Relaxed point defects in Sn2MgO5 (Cmcm)

Each is one defect in a periodic cell, named by the atoms that it adds and removes. Nearby atoms may have rearranged, and its site needn't be the most stable one. Unless it was free, the lattice is the bulk crystal's, which may come from another functional.

O in place of one Mg atom (Mg9O51Sn20, charge -4), loosely relaxed in r2SCAN:
80
Lattice="0 0 -10.2142 0 10.3188 0 9.8542 5.1594 0" pbc="T T T"
O 0.006 7.059 -9.842
O 3.971 7.116 -9.745
O 5.875 12.304 -9.672
O 1.984 2.03 -9.567
Sn 1.952 6.589 -9.609
Sn 7.911 11.778 -9.565
Sn 5.917 6.557 -9.531
Sn 9.85 6.559 -9.486
O 7.874 7.207 -9.508
Sn 3.938 11.694 -9.538
O 2.035 4.645 -9.1
O 3.996 9.752 -9.054
O 7.828 9.83 -9.084
O 5.806 4.615 -9.044
O 0.015 9.815 -9.023
O 2.185 7.373 -7.775
O 3.976 2.303 -7.679
O 0.031 2.437 -7.669
Mg 1.999 3.273 -7.681
O 5.804 7.487 -7.679
O 7.699 12.596 -7.736
Mg 5.921 3.235 -7.617
Mg 3.895 8.403 -7.605
Mg 7.898 8.491 -7.648
O 9.836 10.576 -6.913
O 2.543 4.544 -6.304
O 5.924 4.696 -6.296
O 3.863 9.837 -6.273
O 7.308 9.783 -6.296
O 0.092 9.96 -6.237
Sn 1.632 6.334 -6.132
Sn 8.248 11.577 -6.071
Sn 5.798 6.614 -5.764
Sn 9.846 6.672 -5.77
O 7.82 7.233 -5.806
O 2.033 2.034 -5.693
O 3.82 7.24 -5.692
Sn 4.037 11.749 -5.747
O 5.975 12.407 -5.738
O 0.074 7.437 -5.445
O 9.847 8.457 -4.583
Sn 2.04 3.815 -4.463
Sn 7.809 8.992 -4.491
Sn 5.975 3.766 -4.444
O 5.87 8.307 -4.366
Sn 3.875 8.928 -4.41
Sn 0.008 9.119 -4.379
O 3.989 3.163 -4.313
O 7.905 13.684 -4.263
O 1.811 5.762 -4.091
O 8.086 10.921 -4.074
O 1.959 8.725 -3.985
O 5.817 5.702 -3.92
O 9.695 5.888 -3.869
O 4.151 10.86 -3.905
Mg 1.876 7.164 -2.653
Mg 7.946 12.314 -2.664
O 1.917 2.866 -2.584
Mg 5.912 7.112 -2.562
O 7.906 8.072 -2.585
Mg 3.998 12.27 -2.558
Mg 9.828 7.2 -2.505
O 3.992 7.929 -2.526
O 5.936 13.129 -2.526
O 9.805 13.215 -2.474
O 2.002 5.709 -1.283
O 7.819 10.905 -1.252
O 6.041 5.703 -1.183
O 9.853 5.765 -1.169
O 3.872 10.849 -1.191
O 3.923 3.167 -0.738
Sn 1.975 3.794 -0.719
Sn 5.908 3.759 -0.697
O 5.945 8.336 -0.695
O 1.985 8.36 -0.666
Sn 3.949 8.896 -0.717
Sn 7.875 8.987 -0.706
O 9.844 8.377 -0.65
O 7.862 13.548 -0.589
Sn 9.852 14.12 -0.628

O in place of one Mg atom (Mg9O51Sn20, charge +1, atomic moments summing to 0.9 μB), loosely relaxed in r2SCAN:
80
Lattice="0 0 -10.2142 0 10.3188 0 9.8542 5.1594 0" pbc="T T T"
O 9.853 12.29 -9.689
O 3.951 7.159 -9.63
O 5.902 12.317 -9.632
Sn 0.001 1.581 -9.543
O 1.973 1.99 -9.54
Sn 5.9 6.544 -9.542
Sn 1.965 6.56 -9.499
O 7.882 7.148 -9.539
Sn 3.954 11.701 -9.543
Sn 7.887 11.717 -9.501
O 1.942 4.604 -9.056
O 7.911 9.763 -9.055
O 5.893 4.615 -9.037
O 3.959 9.774 -9.036
O 0.002 9.819 -8.794
O 3.956 2.318 -7.663
O 0 2.383 -7.662
Mg 2.044 3.242 -7.663
Mg 5.889 3.209 -7.663
O 2.147 7.393 -7.661
O 5.897 7.479 -7.662
Mg 3.963 8.369 -7.662
Mg 7.811 8.401 -7.662
O 7.702 12.551 -7.662
O 9.852 14.216 -7.661
O 0.03 9.819 -6.53
O 1.943 4.604 -6.27
O 5.893 4.614 -6.289
O 3.959 9.774 -6.287
O 7.911 9.763 -6.269
Sn 0 1.581 -5.783
O 1.973 1.991 -5.785
Sn 5.899 6.543 -5.783
Sn 1.964 6.558 -5.823
O 7.881 7.147 -5.787
Sn 3.954 11.702 -5.783
Sn 7.887 11.718 -5.824
O 3.95 7.158 -5.694
O 5.902 12.317 -5.694
O 9.853 12.29 -5.635
O 1.972 8.352 -4.467
O 7.882 13.514 -4.471
O 0 3.147 -4.415
O 3.929 3.146 -4.429
Sn 1.996 3.786 -4.401
Sn 5.901 3.755 -4.425
O 5.925 8.306 -4.43
Sn 0 8.772 -4.397
Sn 3.953 8.913 -4.424
Sn 7.858 8.945 -4.4
O 0.001 0.432 -4.104
O 1.995 5.712 -3.936
O 5.938 5.685 -3.926
O 3.915 10.844 -3.927
O 7.853 10.873 -3.937
Mg -0.001 1.858 -2.555
O 1.944 2.794 -2.557
Mg 2.033 7.077 -2.554
Mg 5.907 7.083 -2.555
O 3.937 7.98 -2.555
O 7.91 7.956 -2.556
Mg 3.947 12.242 -2.556
Mg 7.821 12.238 -2.555
O 5.918 13.139 -2.556
O 9.853 13.069 -2.555
O 1.997 5.713 -1.172
O 5.941 5.685 -1.185
O 3.917 10.844 -1.186
O 7.855 10.872 -1.174
O 0.002 0.432 -1.008
O 0 3.147 -0.697
O 3.929 3.146 -0.683
Sn 1.996 3.784 -0.711
Sn 5.902 3.755 -0.687
O 5.924 8.306 -0.68
Sn 0 8.772 -0.712
Sn 3.952 8.915 -0.685
Sn 7.858 8.945 -0.71
O 1.971 8.354 -0.641
O 7.882 13.512 -0.642

O in place of one Mg atom (Mg9O51Sn20, charge -1, atomic moments summing to 0.9 μB), loosely relaxed in r2SCAN:
80
Lattice="0 0 -10.2142 0 10.3188 0 9.8542 5.1594 0" pbc="T T T"
O 0.002 7.128 -9.721
O 5.914 12.327 -9.656
O 3.973 7.165 -9.638
O 7.895 7.172 -9.581
Sn 0.026 1.534 -9.538
O 2.003 2.02 -9.532
Sn 1.965 6.585 -9.493
Sn 5.922 6.551 -9.543
Sn 3.968 11.716 -9.535
Sn 7.908 11.718 -9.501
O 7.939 9.761 -9.053
O 1.944 4.623 -9.049
O 5.827 4.619 -9.047
O 3.996 9.783 -9.033
O 9.745 15.039 -8.935
O 8.624 4.674 -8.106
O 3.981 2.319 -7.657
O 0.015 2.372 -7.653
Mg 2.001 3.232 -7.653
Mg 5.917 3.211 -7.669
O 2.198 7.376 -7.655
O 5.929 7.474 -7.667
Mg 3.983 8.372 -7.656
Mg 7.892 8.376 -7.657
O 7.624 12.432 -7.646
O 1.98 4.619 -6.284
O 5.903 4.603 -6.284
O 7.913 9.746 -6.27
O 0.172 9.8 -6.296
O 4.031 9.77 -6.279
Sn 0.024 1.371 -5.774
O 1.995 2.008 -5.778
Sn 5.931 6.534 -5.78
Sn 1.973 6.568 -5.811
O 7.898 7.136 -5.764
Sn 3.953 11.698 -5.772
Sn 7.904 11.694 -5.795
O 3.986 7.151 -5.698
O 0.008 7.048 -5.577
O 5.902 12.296 -5.649
Sn 0.025 8.886 -4.502
O 0.021 3.129 -4.442
O 3.939 3.147 -4.411
Sn 5.921 3.735 -4.42
Sn 1.984 3.765 -4.43
O 2.006 8.305 -4.438
O 5.945 8.296 -4.402
Sn 3.966 8.902 -4.42
Sn 7.908 8.904 -4.42
O 7.894 13.474 -4.446
O 2.039 5.684 -3.93
O 5.949 5.67 -3.92
O 9.824 5.652 -3.894
O 3.892 10.833 -3.912
O 7.849 10.828 -3.916
Mg 1.991 7.099 -2.583
Mg 5.935 7.092 -2.56
O 0.02 7.968 -2.577
Mg 3.939 12.254 -2.556
Mg 7.891 12.256 -2.579
Mg 0.029 1.896 -2.538
O 1.964 2.824 -2.547
O 3.952 7.977 -2.541
O 7.926 7.966 -2.543
O 5.922 13.13 -2.549
O 2.023 5.742 -1.172
O 5.987 5.692 -1.188
O 3.926 10.854 -1.179
O 7.858 10.884 -1.178
O 0.092 0.498 -1.084
O 0.022 3.174 -0.682
O 3.936 3.164 -0.693
Sn 2 3.81 -0.703
Sn 5.91 3.757 -0.697
O 5.937 8.325 -0.691
Sn 0 8.853 -0.719
Sn 3.96 8.918 -0.684
Sn 7.886 8.952 -0.706
O 7.888 13.524 -0.653
O 1.976 8.377 -0.607

O in place of one Mg atom (Mg9O51Sn20, charge -3, atomic moments summing to 0.9 μB), loosely relaxed in r2SCAN:
80
Lattice="0 0 -10.2142 0 10.3188 0 9.8542 5.1594 0" pbc="T T T"
O 0.007 7.084 -9.823
O 3.968 7.138 -9.735
O 5.875 12.321 -9.664
O 1.987 2.043 -9.564
Sn 1.95 6.6 -9.583
Sn 3.939 11.706 -9.554
Sn 5.912 6.564 -9.546
Sn 9.849 6.577 -9.495
O 7.866 7.214 -9.502
Sn 7.914 11.787 -9.527
O 5.792 4.63 -9.05
O 1.996 4.651 -9.078
O 4.01 9.771 -9.062
O 7.875 9.831 -9.054
O 0.032 9.839 -9.017
O 3.968 2.299 -7.676
O 0.023 2.467 -7.664
Mg 2.029 3.245 -7.689
O 2.227 7.385 -7.75
O 5.819 7.488 -7.671
Mg 7.819 8.446 -7.657
O 7.664 12.613 -7.706
Mg 5.885 3.239 -7.647
Mg 3.932 8.418 -7.639
O 9.844 10.843 -6.907
O 2.436 4.55 -6.3
O 5.871 4.667 -6.296
O 3.907 9.807 -6.27
O 7.428 9.803 -6.289
O 0.069 9.924 -6.255
Sn 1.827 6.44 -6.014
Sn 8.068 11.712 -5.938
Sn 5.836 6.588 -5.766
Sn 9.841 6.647 -5.795
O 7.826 7.216 -5.816
Sn 3.997 11.729 -5.756
O 2.017 2.016 -5.715
O 3.854 7.199 -5.669
O 5.938 12.366 -5.722
O 0.086 7.349 -5.502
O 9.847 8.443 -4.603
Sn 2.018 3.794 -4.455
Sn 7.831 8.977 -4.481
Sn 5.957 3.758 -4.446
O 5.882 8.302 -4.388
Sn 3.897 8.924 -4.401
Sn 0.012 9.077 -4.415
O 7.9 13.551 -4.441
O 3.975 3.157 -4.33
O 1.963 8.574 -4.138
O 1.857 5.742 -4.043
O 8.05 10.901 -4.016
O 5.901 5.693 -3.919
O 9.715 5.848 -3.889
O 4.076 10.86 -3.904
O 1.907 2.863 -2.58
Mg 5.933 7.116 -2.561
Mg 1.887 7.159 -2.625
O 7.913 8.069 -2.58
Mg 3.979 12.279 -2.559
Mg 7.941 12.302 -2.623
Mg 9.823 7.175 -2.515
O 3.992 7.945 -2.535
O 5.96 13.146 -2.548
O 9.788 13.248 -2.511
O 1.999 5.718 -1.255
O 6.031 5.705 -1.189
O 9.838 5.763 -1.173
O 3.876 10.856 -1.199
O 7.818 10.914 -1.213
O 3.925 3.176 -0.748
Sn 1.969 3.802 -0.711
Sn 5.912 3.764 -0.698
O 5.947 8.344 -0.694
O 1.98 8.363 -0.691
Sn 3.948 8.907 -0.718
Sn 7.881 8.997 -0.693
O 9.843 8.37 -0.646
O 7.866 13.548 -0.592
Sn 9.851 14.133 -0.619

O in place of one Sn atom (Mg10O51Sn19, charge -2), loosely relaxed in r2SCAN:
80
Lattice="0 0 -10.2142 0 10.3188 0 9.8542 5.1594 0" pbc="T T T"
O 9.831 5.91 -9.798
Sn 2.008 6.567 -9.55
O 0.001 7.189 -9.579
O 2.069 2.165 -9.532
Sn 5.945 6.617 -9.527
O 3.961 7.212 -9.533
O 7.781 7.332 -9.529
Sn 7.847 11.729 -9.55
Sn 3.908 11.776 -9.528
O 5.894 12.372 -9.534
O 0.026 9.735 -9.214
O 1.861 4.692 -9
O 5.905 4.666 -9.033
O 3.95 9.825 -9.034
O 7.994 9.855 -9.001
Mg 1.818 3.181 -7.729
Mg 5.899 3.246 -7.667
O 1.959 7.517 -7.67
Mg 8.034 8.344 -7.727
Mg 0 8.393 -7.657
Mg 3.954 8.405 -7.667
O 7.895 12.678 -7.67
O 3.975 2.345 -7.6
O 5.879 7.506 -7.599
O 9.853 7.663 -7.369
O 2.033 4.572 -6.281
O 5.963 4.63 -6.279
O 7.819 9.733 -6.28
O 3.891 9.789 -6.28
O 9.852 14.953 -6.283
Sn 1.969 6.51 -5.816
Sn 5.893 6.569 -5.774
O 0 7.139 -5.808
O 3.909 7.157 -5.759
Sn 3.961 11.728 -5.775
Sn 7.885 11.67 -5.816
O 5.945 12.316 -5.759
Sn 0 1.419 -5.734
O 2.004 1.934 -5.607
O 7.85 7.094 -5.605
O 1.951 8.302 -4.452
Sn 0.001 8.912 -4.451
O 7.903 13.463 -4.451
O 3.986 3.17 -4.443
Sn 1.985 3.718 -4.403
Sn 5.936 3.773 -4.426
O 5.867 8.329 -4.443
Sn 3.918 8.935 -4.426
Sn 7.867 8.88 -4.402
O -0.001 3.154 -4.349
O 1.942 5.672 -3.946
O 5.814 5.698 -3.912
O 7.912 10.833 -3.945
O 4.04 10.859 -3.913
O 0.001 0.496 -3.829
O 2.044 2.772 -2.565
Mg 2.036 7.041 -2.57
O 0 7.891 -2.6
O 7.808 7.933 -2.565
O 3.902 7.996 -2.57
Mg 7.82 12.203 -2.569
O 5.952 13.156 -2.568
Mg -0.001 2.017 -2.492
Mg 5.89 7.136 -2.55
Mg 3.963 12.296 -2.55
O 2.1 5.68 -1.171
O 5.935 5.737 -1.183
O 7.755 10.842 -1.171
O 3.919 10.897 -1.184
O 0.002 0.472 -1.056
O 9.853 8.586 -1.048
Sn 0.002 8.769 -0.78
O 3.98 3.229 -0.741
Sn 5.906 3.815 -0.687
O 1.987 8.304 -0.702
O 5.872 8.389 -0.744
Sn 3.946 8.975 -0.689
O 7.87 13.469 -0.697
Sn 1.928 3.722 -0.638
Sn 7.924 8.884 -0.639

O in place of one Sn atom (Mg10O51Sn19, charge -4), loosely relaxed in r2SCAN:
80
Lattice="0 0 -10.2142 0 10.3188 0 9.8542 5.1594 0" pbc="T T T"
O 9.851 12.213 -9.556
O 2.04 2.12 -9.494
Sn 1.971 6.561 -9.524
Sn 5.959 6.602 -9.507
O 3.969 7.175 -9.463
O 7.815 7.274 -9.518
Sn 7.88 11.713 -9.542
Sn 3.9 11.767 -9.503
O 5.894 12.332 -9.494
O 1.917 4.667 -8.978
O 5.902 4.652 -9.001
O 3.966 9.817 -8.994
O 7.922 9.821 -8.99
O 9.795 14.894 -8.971
Mg 1.842 3.191 -7.686
Mg 7.989 8.352 -7.705
O 4.01 2.352 -7.589
Mg 5.934 3.231 -7.639
O 1.975 7.507 -7.626
O 5.899 7.508 -7.576
Mg 3.941 8.389 -7.635
O 7.864 12.638 -7.628
Mg 9.831 13.559 -7.644
O 9.834 7.773 -7.377
O 2.057 4.623 -6.255
O 3.909 9.803 -6.251
O 5.96 4.636 -6.245
O 7.78 9.758 -6.246
O 9.782 14.903 -6.215
Sn 0.006 1.41 -5.852
Sn 1.95 6.558 -5.771
Sn 7.905 11.697 -5.769
Sn 3.963 11.752 -5.756
O 9.849 12.291 -5.75
O 2.018 2.004 -5.715
Sn 5.898 6.582 -5.743
O 3.916 7.171 -5.733
O 5.951 12.328 -5.703
O 7.851 7.113 -5.607
O 0.006 3.229 -4.353
O 3.984 3.191 -4.441
Sn 1.976 3.757 -4.392
Sn 5.942 3.774 -4.383
O 1.948 8.344 -4.441
O 5.864 8.347 -4.422
Sn 3.911 8.939 -4.391
Sn 7.883 8.901 -4.38
O 7.91 13.504 -4.381
Sn 0.002 9.009 -4.297
O 0.157 0.647 -4.006
O 1.956 5.715 -3.905
O 5.82 5.707 -3.885
O 4.008 10.875 -3.896
O 7.914 10.864 -3.904
O 2.09 2.832 -2.565
O 7.771 7.971 -2.562
Mg 0.02 1.973 -2.503
Mg 1.936 7.08 -2.478
Mg 5.885 7.13 -2.508
O 0.023 7.969 -2.487
O 3.885 7.999 -2.541
Mg 7.926 12.245 -2.487
Mg 3.957 12.29 -2.511
O 5.938 13.145 -2.54
O 9.039 5.47 -1.654
O 0.77 10.699 -1.533
O 5.881 5.703 -1.153
O 7.744 10.799 -1.162
O 3.948 10.868 -1.152
O 0.002 3.411 -1.058
O 2.12 5.651 -1.144
O 3.987 3.197 -0.688
O 5.857 8.354 -0.704
Sn 1.922 3.694 -0.609
Sn 5.929 3.774 -0.647
O 1.991 8.269 -0.599
Sn 7.931 8.846 -0.621
Sn 3.923 8.942 -0.639
O 7.86 13.411 -0.638
Sn 9.846 14.236 -0.549

O in place of one Sn atom (Mg10O51Sn19, charge -1, atomic moments summing to 0.9 μB), loosely relaxed in r2SCAN:
80
Lattice="0 0 -10.2142 0 10.3188 0 9.8542 5.1594 0" pbc="T T T"
O 9.849 5.984 -9.883
O 2.013 2.111 -9.559
O 7.84 7.274 -9.558
Sn 2.015 6.558 -9.527
Sn 5.958 6.617 -9.523
O 3.961 7.207 -9.528
O 0.001 7.257 -9.523
Sn 7.84 11.72 -9.527
Sn 3.895 11.777 -9.523
O 5.893 12.367 -9.525
O 0.004 9.939 -9.25
O 1.862 4.67 -9.009
O 5.926 4.665 -9.031
O 3.924 9.824 -9.033
O 7.988 9.83 -9.01
Mg 1.8 3.17 -7.728
Mg 5.883 3.244 -7.661
O 1.949 7.513 -7.664
Mg 8.055 8.331 -7.729
Mg 3.97 8.403 -7.662
O 7.905 12.672 -7.663
O 3.935 2.346 -7.618
O 5.917 7.505 -7.619
Mg 0.001 8.308 -7.587
O 0 2.455 -7.39
O 2.012 4.571 -6.286
O 5.961 4.632 -6.282
O 7.843 9.732 -6.288
O 0.001 9.783 -6.296
O 3.894 9.791 -6.283
Sn 1.983 6.503 -5.806
Sn 5.896 6.568 -5.778
O 0 7.124 -5.785
O 3.915 7.16 -5.79
Sn 3.958 11.726 -5.776
Sn 7.871 11.662 -5.806
O 5.938 12.32 -5.79
Sn 0 1.413 -5.736
O 1.999 1.923 -5.599
O 7.855 7.084 -5.601
O 3.992 3.161 -4.452
O 5.862 8.321 -4.454
Sn 0.001 8.904 -4.453
O -0.001 3.161 -4.356
Sn 1.994 3.71 -4.415
Sn 5.934 3.773 -4.428
O 1.957 8.296 -4.443
Sn 3.921 8.934 -4.429
Sn 7.859 8.872 -4.417
O 7.899 13.455 -4.444
O 1.98 5.661 -3.943
O 5.82 5.694 -3.914
O 7.872 10.822 -3.943
O 4.035 10.854 -3.912
O 0 0.489 -3.824
O 2.053 2.781 -2.567
Mg 2.05 7.042 -2.58
Mg 5.896 7.127 -2.553
Mg 9.853 7.241 -2.551
O 7.801 7.943 -2.568
O 3.915 8.001 -2.553
Mg 7.806 12.202 -2.58
Mg 3.959 12.287 -2.551
O 9.853 13.049 -2.604
O 5.942 13.161 -2.551
O 2.054 5.707 -1.158
O 5.923 5.737 -1.174
O 3.935 10.896 -1.173
O 7.804 10.868 -1.158
O 9.849 5.666 -1.058
O -0.001 3.393 -1.047
Sn 0 8.726 -0.789
O 3.96 3.227 -0.699
Sn 1.918 3.728 -0.653
Sn 5.89 3.814 -0.683
O 1.978 8.347 -0.667
O 5.894 8.387 -0.699
Sn 7.935 8.888 -0.654
Sn 3.964 8.971 -0.684
O 7.876 13.507 -0.663

O in place of one Sn atom (Mg10O51Sn19, charge -3, atomic moments summing to 0.9 μB), loosely relaxed in r2SCAN:
80
Lattice="0 0 -10.2142 0 10.3188 0 9.8542 5.1594 0" pbc="T T T"
O 0 7.024 -9.609
O 2.014 2.107 -9.534
Sn 2.001 6.539 -9.528
Sn 5.974 6.597 -9.511
O 3.98 7.176 -9.477
O 7.841 7.265 -9.542
Sn 7.855 11.7 -9.533
Sn 3.881 11.762 -9.507
O 5.879 12.337 -9.485
O 1.919 4.652 -8.986
O 5.886 4.651 -9.005
O 3.971 9.812 -9.006
O 7.929 9.813 -8.992
O 9.844 14.874 -9.021
Mg 1.83 3.173 -7.703
Mg 8.014 8.334 -7.712
O 3.958 2.342 -7.588
Mg 5.909 3.229 -7.644
O 1.962 7.494 -7.643
O 5.911 7.501 -7.589
Mg 3.951 8.388 -7.645
O 7.888 12.647 -7.642
Mg 9.851 13.581 -7.639
O 9.847 7.742 -7.352
O 2.053 4.605 -6.263
O 5.968 4.632 -6.254
O 3.895 9.794 -6.258
O 7.796 9.758 -6.263
O 9.846 14.939 -6.217
Sn 0 1.425 -5.78
Sn 1.957 6.541 -5.789
Sn 5.897 6.577 -5.755
Sn 3.958 11.737 -5.755
Sn 7.896 11.693 -5.788
O 3.913 7.168 -5.747
O 5.945 12.325 -5.735
O 9.852 12.312 -5.743
O 2.006 1.964 -5.627
O 7.849 7.114 -5.602
O 0.001 3.221 -4.357
O 3.99 3.183 -4.442
Sn 1.99 3.751 -4.4
Sn 5.939 3.772 -4.395
O 1.95 8.33 -4.417
O 5.862 8.342 -4.436
Sn 3.916 8.936 -4.398
Sn 7.864 8.907 -4.399
Sn 0.001 8.962 -4.356
O 7.907 13.489 -4.397
O 0.014 0.592 -3.896
O 1.94 5.708 -3.918
O 5.821 5.704 -3.895
O 4.021 10.866 -3.895
O 7.917 10.865 -3.917
Mg 0.005 2.114 -2.567
O 2.074 2.817 -2.574
O 7.783 7.973 -2.575
Mg 1.981 7.073 -2.497
Mg 5.89 7.127 -2.52
O 0.009 8.036 -2.463
O 3.904 7.994 -2.547
Mg 7.874 12.235 -2.499
Mg 3.961 12.286 -2.517
O 5.941 13.149 -2.544
O 9.147 5.688 -1.364
O 0.69 0.536 -1.347
O 2.146 5.652 -1.155
O 5.938 5.702 -1.163
O 7.714 10.809 -1.159
O 3.914 10.863 -1.159
O 0.001 3.463 -1.077
O 3.98 3.19 -0.701
O 5.872 8.347 -0.707
Sn 1.928 3.699 -0.62
Sn 5.91 3.778 -0.649
O 2.005 8.261 -0.631
Sn 3.945 8.937 -0.649
Sn 7.927 8.856 -0.625
O 7.851 13.419 -0.642
Sn 0.001 8.901 -0.527

O in place of one Sn atom (Mg10O51Sn19, charge +1, atomic moments summing to 0.8 μB), loosely relaxed in r2SCAN:
80
Lattice="0 0 -10.2142 0 10.3188 0 9.8542 5.1594 0" pbc="T T T"
O 0.016 0.905 -9.923
O 1.956 2.077 -9.528
Sn 2.003 6.563 -9.517
Sn 5.93 6.571 -9.527
O 3.956 7.187 -9.539
O 7.899 7.245 -9.516
O 0.001 7.279 -9.489
Sn 3.924 11.732 -9.528
Sn 7.851 11.727 -9.514
O 5.898 12.349 -9.533
O 0.013 10.036 -9.237
O 1.912 4.64 -9.04
O 5.901 4.639 -9.028
O 3.947 9.798 -9.032
O 7.943 9.802 -9.039
O 3.915 2.342 -7.654
Mg 1.969 3.228 -7.693
Mg 5.894 3.232 -7.657
O 1.952 7.5 -7.653
O 5.934 7.504 -7.655
Mg 3.957 8.391 -7.66
Mg 7.881 8.392 -7.688
O 7.903 12.662 -7.65
Mg 0.001 8.283 -7.56
O 9.85 7.766 -7.431
O 1.944 4.593 -6.283
O 5.947 4.623 -6.285
O 0 9.802 -6.284
O 3.904 9.781 -6.288
O 7.902 9.755 -6.281
Sn 1.987 6.525 -5.79
Sn 5.907 6.553 -5.79
O -0.001 7.141 -5.766
O 3.935 7.156 -5.803
Sn 3.943 11.708 -5.79
Sn 7.864 11.687 -5.788
O 5.915 12.315 -5.802
O 1.96 1.957 -5.717
Sn 9.852 6.544 -5.656
O 7.89 7.117 -5.716
O 3.961 3.143 -4.483
O 5.89 8.304 -4.482
Sn 1.99 3.731 -4.42
Sn 5.912 3.761 -4.43
O 1.973 8.29 -4.434
O 9.852 8.297 -4.39
Sn 0.001 8.863 -4.427
Sn 3.941 8.924 -4.431
Sn 7.86 8.893 -4.42
O 7.881 13.45 -4.436
O 2.011 5.667 -3.933
O 5.861 5.687 -3.928
O 3.985 10.848 -3.926
O 7.845 10.829 -3.93
O 9.852 5.622 -3.804
O 2.042 2.789 -2.577
Mg 2.051 7.062 -2.576
Mg 5.909 7.093 -2.558
Mg 9.852 7.222 -2.554
O 7.811 7.95 -2.578
Mg 7.804 12.224 -2.575
Mg 3.945 12.251 -2.556
O 9.852 13.063 -2.575
O 3.955 7.993 -2.544
O 5.9 13.154 -2.541
O 2.023 5.729 -1.159
O 5.942 5.709 -1.171
O 3.929 10.866 -1.17
O 7.831 10.891 -1.156
O 0.009 0.532 -1.09
O -0.001 3.359 -1.025
Sn 0.001 8.758 -0.756
Sn 1.911 3.766 -0.699
Sn 5.881 3.78 -0.675
Sn 3.973 8.936 -0.677
Sn 7.943 8.929 -0.699
O 3.913 3.179 -0.638
O 5.943 8.336 -0.636
O 1.977 8.353 -0.646
O 7.879 13.516 -0.642

Mg in place of one O atom (Mg11O49Sn20, charge +2), loosely relaxed in r2SCAN:
80
Lattice="0 0 -10.2142 0 10.3188 0 9.8542 5.1594 0" pbc="T T T"
O 3.953 7.142 -9.562
O 5.901 12.302 -9.559
Sn 0 1.378 -9.498
O 1.981 2.005 -9.468
Sn 5.908 6.526 -9.517
Sn 1.997 6.582 -9.535
O 0 7.138 -9.484
O 7.874 7.165 -9.465
Sn 3.947 11.684 -9.516
Sn 7.857 11.743 -9.533
O 5.864 4.597 -9.023
O 0.001 9.774 -8.984
O 3.988 9.756 -9.022
O 1.653 4.642 -8.946
O 8.202 9.802 -8.946
O 0.004 2.478 -7.673
Mg 0 4.625 -7.671
O 3.993 2.319 -7.632
Mg 2.169 3.142 -7.64
Mg 5.917 3.223 -7.628
O 1.993 7.464 -7.638
O 5.858 7.481 -7.633
Mg 7.682 8.304 -7.64
Mg 0.001 8.355 -7.636
Mg 3.935 8.382 -7.628
O 7.862 12.625 -7.637
O 1.597 4.665 -6.36
O 8.257 9.826 -6.36
O 5.868 4.629 -6.258
O 0.003 9.736 -6.27
O 3.984 9.788 -6.258
Sn 0 1.333 -5.882
O 1.925 2.007 -5.83
O 0 7.174 -5.754
O 7.929 7.164 -5.84
Sn 1.985 6.595 -5.73
Sn 5.923 6.558 -5.738
O 3.955 7.165 -5.71
Sn 3.931 11.716 -5.736
Sn 7.868 11.755 -5.729
O 5.898 12.325 -5.709
O 3.81 3.187 -4.479
O 6.047 8.347 -4.483
Sn 1.733 3.728 -4.404
Sn 5.842 3.762 -4.396
O 1.987 8.326 -4.402
Sn 0.001 8.94 -4.366
Sn 4.014 8.921 -4.397
Sn 8.127 8.888 -4.404
O 7.869 13.487 -4.403
O 9.852 5.781 -3.967
O 2.036 5.659 -3.938
O 5.954 5.694 -3.895
O 7.82 10.819 -3.937
O 3.905 10.852 -3.894
O 1.872 2.789 -2.512
Mg 2.012 7.073 -2.543
Mg 5.981 7.099 -2.537
O 0 7.966 -2.525
O 4.008 7.976 -2.539
O 7.978 7.95 -2.509
Mg 7.843 12.233 -2.542
Mg 3.876 12.258 -2.537
O 5.849 13.135 -2.539
Mg 9.852 7.009 -2.445
O 5.962 5.692 -1.163
O 3.893 10.852 -1.163
O 0 0.485 -1.127
O 2.014 5.66 -1.135
O 7.839 10.821 -1.133
Sn 5.888 3.757 -0.68
Sn 3.966 8.918 -0.68
O 3.9 3.164 -0.61
Sn 1.939 3.736 -0.645
O 1.979 8.289 -0.647
O 5.954 8.324 -0.607
O 9.853 8.256 -0.6
Sn 0.001 8.887 -0.644
Sn 7.913 8.898 -0.644
O 7.876 13.45 -0.644
